Relaxed crystal structures

Sr3Mg3Al8 (Immm), relaxed in r2SCAN:
{"group": "Immm", "cell": {"a": 4.569, "b": 10.303, "c": 14.002}, "sites": [["Sr", "2a", 0, 0, 0], ["Sr", "4i", 0, 0, 0.3025], ["Mg", "2d", 0.5, 0, 0.5], ["Mg", "4h", 0, 0.2047, 0.5], ["Al", "8l", 0, 0.2707, 0.1521], ["Al", "8l", 0, 0.3683, 0.3368]]}

BaSrRu4As4 (P4/mmm), relaxed in r2SCAN:
{"group": "P4/mmm", "cell": {"a": 4.168, "c": 11.896}, "sites": [["Sr", "1a", 0, 0, 0], ["Ba", "1d", 0.5, 0.5, 0.5], ["Ru", "4i", 0, 0.5, 0.2399], ["As", "2h", 0.5, 0.5, 0.1384], ["As", "2g", 0, 0, 0.3435]]}

BaSrRu2Rh2As4 (P-4m2), relaxed in r2SCAN:
{"group": "P-4m2", "cell": {"a": 4.092, "c": 12.417}, "sites": [["Sr", "1a", 0, 0, 0], ["Ba", "1c", 0.5, 0.5, 0.5], ["Ru", "2g", 0, 0.5, 0.2415], ["Rh", "2g", 0, 0.5, 0.7586], ["As", "2f", 0.5, 0.5, 0.1367], ["As", "2e", 0, 0, 0.347]]}

CsSrRu4As4 (P4/mmm), relaxed in r2SCAN:
{"group": "P4/mmm", "cell": {"a": 4.155, "c": 12.861}, "sites": [["Sr", "1a", 0, 0, 0], ["Cs", "1d", 0.5, 0.5, 0.5], ["Ru", "4i", 0, 0.5, 0.2194], ["As", "2h", 0.5, 0.5, 0.126], ["As", "2g", 0, 0, 0.316]]}

RbSrRu4As4 (P4/mmm), relaxed in r2SCAN:
{"group": "P4/mmm", "cell": {"a": 4.149, "c": 12.442}, "sites": [["Sr", "1a", 0, 0, 0], ["Rb", "1d", 0.5, 0.5, 0.5], ["Ru", "4i", 0, 0.5, 0.2277], ["As", "2h", 0.5, 0.5, 0.1306], ["As", "2g", 0, 0, 0.3278]]}

CsSrRu2Rh2As4 (P-4m2), relaxed in r2SCAN:
{"group": "P-4m2", "cell": {"a": 4.077, "c": 13.386}, "sites": [["Sr", "1a", 0, 0, 0], ["Cs", "1c", 0.5, 0.5, 0.5], ["Ru", "2g", 0, 0.5, 0.2246], ["Rh", "2g", 0, 0.5, 0.7757], ["As", "2f", 0.5, 0.5, 0.1285], ["As", "2e", 0, 0, 0.3234]]}

CsSrRu4Ge2As2 (P4/mmm), relaxed in r2SCAN:
{"group": "P4/mmm", "cell": {"a": 4.226, "c": 12.311}, "sites": [["Sr", "1a", 0, 0, 0], ["Cs", "1d", 0.5, 0.5, 0.5], ["Ru", "4i", 0, 0.5, 0.2128], ["Ge", "2h", 0.5, 0.5, 0.1137], ["As", "2g", 0, 0, 0.3056]]}

CsSrRu4As4 (P4/mmm), relaxed in PBEsol:
{"group": "P4/mmm", "cell": {"a": 4.142, "c": 12.442}, "sites": [["Sr", "1a", 0, 0, 0], ["Cs", "1d", 0.5, 0.5, 0.5], ["Ru", "4i", 0, 0.5, 0.2179], ["As", "2h", 0.5, 0.5, 0.1219], ["As", "2g", 0, 0, 0.318]]}

CsSrRu2Rh2Ge2As2 (P-4m2), relaxed in r2SCAN:
{"group": "P-4m2", "cell": {"a": 4.185, "c": 12.463}, "sites": [["Sr", "1a", 0, 0, 0], ["Cs", "1c", 0.5, 0.5, 0.5], ["Ru", "2g", 0, 0.5, 0.2135], ["Rh", "2g", 0, 0.5, 0.7875], ["Ge", "2f", 0.5, 0.5, 0.1135], ["As", "2e", 0, 0, 0.3098]]}

CsSrRu4As4 (Cmmm), relaxed in r2SCAN:
{"group": "Cmmm", "cell": {"a": 5.841, "b": 12.838, "c": 5.841}, "sites": [["Sr", "2a", 0, 0, 0], ["Cs", "2c", 0.5, 0, 0.5], ["Ru", "8m", 0.25, 0.25, 0.2491], ["As", "4i", 0, 0.3476, 0], ["As", "4j", 0, 0.1527, 0.5]]}

CsSrRu4As4 (P4/nmm), relaxed in r2SCAN:
{"group": "P4/nmm", "origin": 2, "cell": {"a": 4.144, "c": 25.903}, "sites": [["Sr", "2c", 0.25, 0.25, 0.8883], ["Cs", "2c", 0.25, 0.25, 0.3618], ["Ru", "2a", 0.75, 0.25, 0], ["Ru", "2b", 0.75, 0.25, 0.5], ["Ru", "4f", 0.75, 0.25, 0.2215], ["As", "2c", 0.25, 0.25, 0.0474], ["As", "2c", 0.25, 0.25, 0.1744], ["As", "2c", 0.25, 0.25, 0.73], ["As", "2c", 0.25, 0.25, 0.5476]]}
